Relaxed structures from a DFT study of As on C's site at the Lomer edge dislocation in C (Fd-3m)

They can include metastable forms and reference structures, such as a clean host or a free molecule. Learned potentials proposed many of the starting structures, and made any amorphous part.

The defect in the dipole's cell (AsC559, charge -2, net moment 1 μB), relaxed in r2SCAN:
560
Lattice="12.608 -12.6352 -1.2587 12.6073 12.6352 1.2585 0 0 10.0687" pbc="T T T"
C 12.639 -11.26 0.002
C 13.998 -10.375 0.001
C 11.5 -10.317 0.004
C 12.911 -7.663 0
C 15.442 -7.69 0.001
C 7.975 -7.581 0
C 10.437 -7.634 0
C 11.682 -6.76 0
C 14.181 -6.771 0
C 16.735 -6.787 0.001
C 9.22 -6.749 0
C 5.485 -4.239 0
C 7.959 -4.239 0
C 10.385 -4.138 0
C 12.839 -4.074 0.001
C 15.369 -4.039 0
C 17.966 -4.007 -0.001
C 20.621 -3.945 0.027
C 6.722 -3.439 0
C 4.319 -3.311 0
C 9.125 -3.31 0
C 11.535 -3.193 0
C 14.021 -3.15 0.001
C 16.574 -3.09 -0.001
C 22.06 -3.046 0.008
C 5.928 -0.851 0
C 7.52 -0.85 0
C 1.022 -0.462 0.001
C 3.516 -0.543 0
C 9.934 -0.543 0
C 12.435 -0.469 0.001
C 14.947 -0.42 0.005
C 23.737 -0.396 0.002
C 17.481 -0.292 0.011
C 21.248 -0.238 0.013
C 19.233 -3.075 0.119
C 21.15 -1.07 1.247
C 12.501 -12.148 1.26
C 14.078 -9.48 1.258
C 11.582 -9.429 1.259
C 12.876 -8.556 1.259
C 15.412 -8.602 1.258
C 10.407 -8.502 1.259
C 6.722 -5.912 1.259
C 9.217 -5.902 1.259
C 11.676 -5.879 1.259
C 14.174 -5.865 1.259
C 16.729 -5.863 1.263
C 19.316 -5.839 1.261
C 5.472 -5.076 1.259
C 7.971 -5.075 1.259
C 10.425 -5.008 1.259
C 12.889 -4.97 1.259
C 15.416 -4.951 1.26
C 17.992 -4.919 1.265
C 6.723 -2.63 1.259
C 4.387 -2.443 1.259
C 9.06 -2.442 1.259
C 11.445 -2.298 1.259
C 13.933 -2.254 1.26
C 16.492 -2.191 1.262
C 19.037 -2.149 1.293
C 22.17 -2.134 1.26
C 5.642 -1.679 1.259
C 7.806 -1.678 1.259
C 3.333 -1.434 1.259
C 10.116 -1.434 1.259
C 12.576 -1.36 1.259
C 15.087 -1.315 1.261
C 23.599 -1.293 1.261
C 17.686 -1.241 1.26
C 5.179 1.192 1.259
C 8.269 1.194 1.259
C 2.554 1.316 1.259
C 10.897 1.316 1.259
C 13.428 1.365 1.26
C 15.898 1.435 1.265
C 22.791 1.465 1.264
C 18.252 1.644 1.256
C 20.435 1.662 1.256
C 6.723 2.081 1.259
C 3.985 2.188 1.259
C 9.461 2.192 1.259
C 12.061 2.26 1.259
C 14.571 2.3 1.263
C 16.985 2.418 1.259
C 21.695 2.438 1.259
C 19.337 2.602 1.256
C 5.421 4.91 1.259
C 8.012 4.92 1.259
C 10.6 4.96 1.258
C 13.141 4.971 1.259
C 15.619 4.993 1.259
C 18.079 5.05 1.259
C 6.713 5.859 1.259
C 9.293 5.875 1.259
C 11.862 5.872 1.259
C 14.369 5.871 1.259
C 16.833 5.882 1.259
C 19.33 5.887 1.259
C 15.665 8.497 1.259
C 10.659 8.619 1.262
C 13.206 8.566 1.259
C 14.516 9.444 1.259
C 12.026 9.499 1.26
C 12.638 -11.259 2.517
C 13.997 -10.375 2.517
C 11.501 -10.315 2.517
C 12.911 -7.663 2.517
C 15.44 -7.692 2.517
C 7.974 -7.581 2.517
C 10.436 -7.634 2.517
C 11.682 -6.761 2.517
C 14.18 -6.772 2.517
C 16.733 -6.79 2.518
C 9.22 -6.749 2.517
C 5.484 -4.239 2.517
C 7.959 -4.238 2.517
C 10.387 -4.138 2.517
C 12.843 -4.074 2.518
C 15.375 -4.041 2.52
C 17.965 -3.995 2.536
C 20.622 -3.933 2.511
C 6.722 -3.439 2.517
C 4.317 -3.31 2.517
C 9.127 -3.309 2.517
C 11.539 -3.193 2.517
C 14.031 -3.152 2.518
C 16.592 -3.1 2.522
C 22.031 -3.054 2.512
C 19.231 -2.983 2.531
C 5.927 -0.851 2.517
C 7.52 -0.85 2.517
C 1.014 -0.463 2.518
C 3.513 -0.544 2.517
C 9.937 -0.544 2.517
C 12.442 -0.47 2.518
C 14.968 -0.426 2.518
C 23.712 -0.402 2.521
C 17.573 -0.333 2.515
C 21.141 -0.289 2.506
C 5.011 0.313 2.517
C 8.438 0.314 2.517
C 2.414 0.43 2.518
C 11.038 0.429 2.517
C 13.568 0.475 2.518
C 16.084 0.537 2.518
C 22.62 0.587 2.533
C 18.539 0.808 2.511
C 20.164 0.83 2.511
C 6.722 3.007 2.517
C 4.048 3.093 2.517
C 9.395 3.099 2.517
C 11.978 3.156 2.517
C 14.485 3.19 2.519
C 16.921 3.285 2.518
C 21.752 3.301 2.517
C 19.334 3.412 2.517
C 5.408 3.977 2.517
C 8.031 3.984 2.517
C 10.633 4.045 2.517
C 13.181 4.074 2.518
C 15.655 4.121 2.518
C 18.093 4.212 2.517
C 20.573 4.218 2.517
C 16.833 6.73 2.517
C 9.296 6.801 2.521
C 11.865 6.781 2.518
C 14.372 6.755 2.518
C 15.624 7.625 2.517
C 8.015 7.75 2.525
C 10.615 7.705 2.519
C 13.155 7.669 2.518
C 14.611 10.34 2.518
C 12.129 10.397 2.519
C 13.486 11.282 2.518
C 12.501 -12.148 3.774
C 14.077 -9.481 3.775
C 11.582 -9.429 3.775
C 12.876 -8.557 3.775
C 15.412 -8.602 3.775
C 10.407 -8.502 3.775
C 6.721 -5.912 3.776
C 9.217 -5.902 3.776
C 11.676 -5.879 3.776
C 14.173 -5.867 3.775
C 16.726 -5.869 3.775
C 19.312 -5.836 3.775
C 5.471 -5.076 3.776
C 7.971 -5.075 3.776
C 10.425 -5.008 3.776
C 12.89 -4.971 3.776
C 15.415 -4.955 3.775
C 17.985 -4.928 3.775
C 6.723 -2.63 3.776
C 4.384 -2.443 3.776
C 9.061 -2.442 3.776
C 11.45 -2.298 3.776
C 13.949 -2.255 3.776
C 16.534 -2.192 3.775
C 22.102 -2.166 3.775
C 19.252 -2.077 3.776
C 5.64 -1.679 3.776
C 7.806 -1.678 3.776
C 3.33 -1.434 3.776
C 10.118 -1.434 3.776
C 12.583 -1.359 3.776
C 15.109 -1.312 3.776
C 23.562 -1.288 3.775
C 17.736 -1.202 3.775
C 20.951 -1.159 3.775
C 5.179 1.192 3.776
C 8.269 1.194 3.776
C 2.554 1.316 3.776
C 10.899 1.316 3.776
C 13.431 1.363 3.775
C 15.911 1.424 3.776
C 22.793 1.465 3.775
C 18.254 1.64 3.775
C 20.435 1.658 3.776
C 6.723 2.081 3.776
C 3.985 2.187 3.776
C 9.461 2.192 3.776
C 12.062 2.26 3.775
C 14.575 2.296 3.775
C 16.989 2.414 3.776
C 21.695 2.436 3.775
C 19.338 2.599 3.775
C 5.421 4.909 3.776
C 8.012 4.919 3.776
C 10.601 4.959 3.777
C 13.141 4.971 3.776
C 15.619 4.993 3.776
C 18.079 5.05 3.776
C 6.713 5.858 3.777
C 9.296 5.871 3.777
C 11.862 5.872 3.776
C 14.369 5.871 3.776
C 16.833 5.882 3.776
C 19.33 5.887 3.776
C 15.662 8.497 3.776
C 10.649 8.619 3.776
C 13.2 8.567 3.777
C 14.51 9.444 3.776
C 12.013 9.498 3.776
C 12.639 -11.26 5.032
C 13.998 -10.375 5.033
C 11.5 -10.317 5.03
C 12.911 -7.663 5.034
C 15.44 -7.692 5.034
C 7.975 -7.581 5.034
C 10.437 -7.634 5.034
C 11.682 -6.761 5.034
C 14.18 -6.772 5.034
C 16.733 -6.79 5.033
C 9.22 -6.749 5.034
C 5.484 -4.239 5.034
C 7.959 -4.238 5.034
C 10.387 -4.138 5.034
C 12.843 -4.074 5.033
C 15.375 -4.041 5.031
C 17.965 -3.995 5.015
C 20.621 -3.933 5.039
C 6.722 -3.439 5.034
C 4.317 -3.31 5.034
C 9.127 -3.309 5.034
C 11.539 -3.193 5.034
C 14.031 -3.152 5.033
C 16.592 -3.1 5.029
C 22.031 -3.054 5.039
C 19.231 -2.983 5.02
C 5.927 -0.851 5.034
C 7.52 -0.85 5.034
C 1.014 -0.463 5.033
C 3.513 -0.544 5.034
C 9.937 -0.544 5.034
C 12.442 -0.47 5.033
C 14.968 -0.426 5.033
C 23.712 -0.402 5.03
C 17.572 -0.333 5.036
C 21.141 -0.289 5.045
C 5.011 0.313 5.034
C 8.438 0.314 5.034
C 2.414 0.43 5.034
C 11.038 0.429 5.034
C 13.568 0.475 5.033
C 16.084 0.537 5.033
C 22.62 0.586 5.018
C 18.539 0.808 5.04
C 20.164 0.83 5.04
C 6.722 3.006 5.034
C 4.048 3.092 5.034
C 9.396 3.098 5.034
C 11.979 3.155 5.034
C 14.486 3.19 5.033
C 16.921 3.285 5.034
C 21.752 3.301 5.034
C 19.334 3.411 5.034
C 5.408 3.976 5.034
C 8.031 3.983 5.034
C 10.634 4.044 5.034
C 13.181 4.074 5.033
C 15.655 4.121 5.033
C 18.093 4.212 5.034
C 20.573 4.218 5.034
C 16.833 6.73 5.034
C 9.292 6.806 5.034
C 11.864 6.781 5.034
C 14.371 6.755 5.034
C 15.624 7.625 5.034
C 10.611 7.707 5.034
C 13.154 7.669 5.034
C 8.002 7.768 5.034
C 14.603 10.339 5.034
C 12.102 10.393 5.034
C 13.474 11.283 5.034
C 12.508 -12.148 6.292
C 14.078 -9.48 6.292
C 11.583 -9.429 6.291
C 12.876 -8.557 6.292
C 15.412 -8.602 6.292
C 10.408 -8.502 6.292
C 6.722 -5.912 6.293
C 9.217 -5.902 6.292
C 11.676 -5.879 6.292
C 14.174 -5.866 6.292
C 16.729 -5.864 6.288
C 19.316 -5.84 6.29
C 5.472 -5.076 6.293
C 7.971 -5.075 6.293
C 10.425 -5.008 6.292
C 12.889 -4.97 6.292
C 15.416 -4.951 6.291
C 17.992 -4.92 6.286
C 6.723 -2.63 6.293
C 4.387 -2.443 6.292
C 9.06 -2.442 6.292
C 11.445 -2.298 6.292
C 13.933 -2.254 6.291
C 16.492 -2.191 6.289
C 19.037 -2.149 6.258
C 22.17 -2.134 6.291
C 5.642 -1.679 6.293
C 7.806 -1.678 6.293
C 3.333 -1.434 6.292
C 10.116 -1.434 6.292
C 12.576 -1.36 6.292
C 15.087 -1.315 6.29
C 23.599 -1.293 6.29
C 17.686 -1.241 6.29
C 21.15 -1.07 6.304
C 5.179 1.192 6.293
C 8.269 1.194 6.293
C 2.554 1.316 6.292
C 10.897 1.316 6.292
C 13.428 1.365 6.291
C 15.898 1.435 6.286
C 22.791 1.465 6.287
C 18.252 1.644 6.295
C 20.435 1.662 6.295
C 6.723 2.08 6.293
C 3.985 2.187 6.293
C 9.461 2.192 6.293
C 12.061 2.26 6.292
C 14.571 2.299 6.288
C 16.985 2.418 6.292
C 21.695 2.438 6.292
C 19.337 2.601 6.295
C 5.421 4.909 6.292
C 8.012 4.919 6.292
C 10.601 4.958 6.292
C 13.141 4.97 6.292
C 15.619 4.992 6.292
C 18.079 5.05 6.292
C 6.713 5.858 6.292
C 9.296 5.871 6.291
C 11.863 5.871 6.292
C 14.37 5.871 6.292
C 16.833 5.881 6.292
C 19.33 5.887 6.292
C 15.662 8.497 6.292
C 10.649 8.619 6.292
C 13.2 8.567 6.292
C 14.511 9.444 6.292
C 12.013 9.498 6.292
C 19.233 -3.075 7.431
C 16.735 -6.787 7.55
C 20.621 -3.946 7.523
C 22.06 -3.047 7.543
C 14.947 -0.42 7.546
C 23.737 -0.396 7.549
C 17.481 -0.292 7.54
C 21.248 -0.238 7.538
C 13.562 0.476 7.55
C 16.062 0.552 7.533
C 9.296 6.801 7.547
C 8.015 7.75 7.543
C 10.615 7.705 7.55
C 12.129 10.397 7.55
C 12.643 -11.258 7.551
C 13.999 -10.375 7.551
C 11.505 -10.312 7.551
C 12.911 -7.663 7.551
C 15.441 -7.69 7.551
C 7.975 -7.58 7.551
C 10.437 -7.634 7.551
C 11.682 -6.76 7.551
C 14.181 -6.771 7.551
C 9.22 -6.749 7.551
C 5.485 -4.24 7.551
C 7.959 -4.239 7.551
C 10.385 -4.138 7.551
C 12.839 -4.074 7.55
C 15.369 -4.039 7.551
C 17.966 -4.007 7.551
C 6.722 -3.439 7.551
C 4.319 -3.311 7.551
C 9.125 -3.31 7.551
C 11.535 -3.193 7.551
C 14.021 -3.15 7.551
C 16.574 -3.09 7.552
C 5.928 -0.851 7.551
C 7.52 -0.85 7.551
C 1.022 -0.462 7.551
C 3.516 -0.543 7.551
C 9.934 -0.543 7.551
C 12.434 -0.469 7.55
C 5.011 0.313 7.551
C 8.437 0.314 7.551
C 2.416 0.43 7.551
C 11.036 0.429 7.551
C 22.644 0.603 7.552
C 18.522 0.807 7.552
C 20.184 0.829 7.554
C 6.722 3.007 7.551
C 4.048 3.093 7.551
C 9.395 3.099 7.551
C 11.978 3.156 7.551
C 14.486 3.19 7.55
C 16.92 3.286 7.551
C 21.753 3.303 7.551
C 19.334 3.413 7.552
C 5.408 3.977 7.551
C 8.031 3.984 7.551
C 10.633 4.045 7.551
C 13.181 4.074 7.551
C 15.654 4.121 7.551
C 18.092 4.213 7.551
C 20.573 4.219 7.551
C 16.833 6.73 7.551
C 11.865 6.78 7.55
C 14.372 6.755 7.551
C 15.624 7.625 7.551
C 13.155 7.669 7.55
C 14.611 10.34 7.55
C 13.486 11.282 7.55
C 12.508 -12.148 8.811
C 14.078 -9.48 8.81
C 11.583 -9.429 8.812
C 12.876 -8.556 8.811
C 15.413 -8.6 8.81
C 10.408 -8.501 8.811
C 6.722 -5.912 8.81
C 9.217 -5.902 8.81
C 11.676 -5.879 8.81
C 14.174 -5.866 8.81
C 16.728 -5.864 8.81
C 19.312 -5.837 8.81
C 5.472 -5.076 8.81
C 7.971 -5.075 8.81
C 10.425 -5.008 8.81
C 12.888 -4.97 8.81
C 15.415 -4.951 8.81
C 17.99 -4.927 8.81
C 6.723 -2.63 8.81
C 4.388 -2.443 8.81
C 9.058 -2.442 8.81
C 11.438 -2.297 8.81
C 13.912 -2.251 8.81
C 16.438 -2.171 8.81
C 22.219 -2.148 8.81
As 19.345 -1.793 8.81
C 5.642 -1.679 8.81
C 7.805 -1.679 8.81
C 3.336 -1.434 8.81
C 10.113 -1.434 8.81
C 12.566 -1.36 8.81
C 15.055 -1.315 8.81
C 23.62 -1.291 8.81
C 17.469 -1.108 8.81
C 21.218 -1.076 8.81
C 5.18 1.192 8.81
C 8.268 1.194 8.81
C 2.556 1.317 8.81
C 10.897 1.316 8.81
C 13.428 1.364 8.81
C 15.9 1.433 8.81
C 22.806 1.477 8.81
C 18.253 1.643 8.81
C 20.437 1.663 8.81
C 6.723 2.081 8.81
C 3.985 2.188 8.81
C 9.461 2.192 8.81
C 12.06 2.26 8.81
C 14.572 2.298 8.81
C 16.985 2.417 8.81
C 21.699 2.44 8.81
C 19.338 2.601 8.81
C 5.421 4.91 8.809
C 8.012 4.92 8.81
C 10.6 4.96 8.81
C 13.141 4.971 8.81
C 15.619 4.993 8.81
C 18.078 5.051 8.81
C 6.713 5.859 8.809
C 9.293 5.874 8.81
C 11.862 5.872 8.81
C 14.369 5.871 8.81
C 16.832 5.882 8.81
C 19.33 5.888 8.81
C 15.665 8.496 8.809
C 10.659 8.619 8.807
C 13.206 8.566 8.809
C 14.516 9.444 8.809
C 12.026 9.499 8.808
C 5.011 0.313 10.069
C 8.437 0.314 10.069
C 2.416 0.43 10.069
C 11.036 0.429 10.069
C 13.562 0.476 10.07
C 16.062 0.553 10.086
C 22.644 0.603 10.068
C 18.522 0.807 10.068
C 20.184 0.829 10.066
C 6.722 3.007 10.069
C 4.048 3.093 10.069
C 9.395 3.099 10.069
C 11.978 3.156 10.069
C 14.486 3.19 10.069
C 16.92 3.286 10.069
C 21.753 3.303 10.069
C 19.334 3.413 10.068
C 5.408 3.977 10.069
C 8.031 3.984 10.069
C 10.633 4.045 10.069
C 13.181 4.074 10.069
C 15.654 4.121 10.069
C 18.092 4.213 10.068
C 20.573 4.219 10.068
C 16.833 6.73 10.069
C 9.291 6.81 10.069
C 11.865 6.781 10.069
C 14.372 6.755 10.069
C 15.625 7.625 10.069
C 10.614 7.709 10.068
C 13.156 7.67 10.069
C 7.996 7.768 10.068
C 14.615 10.34 10.068
C 12.142 10.396 10.068
C 13.493 11.282 10.068
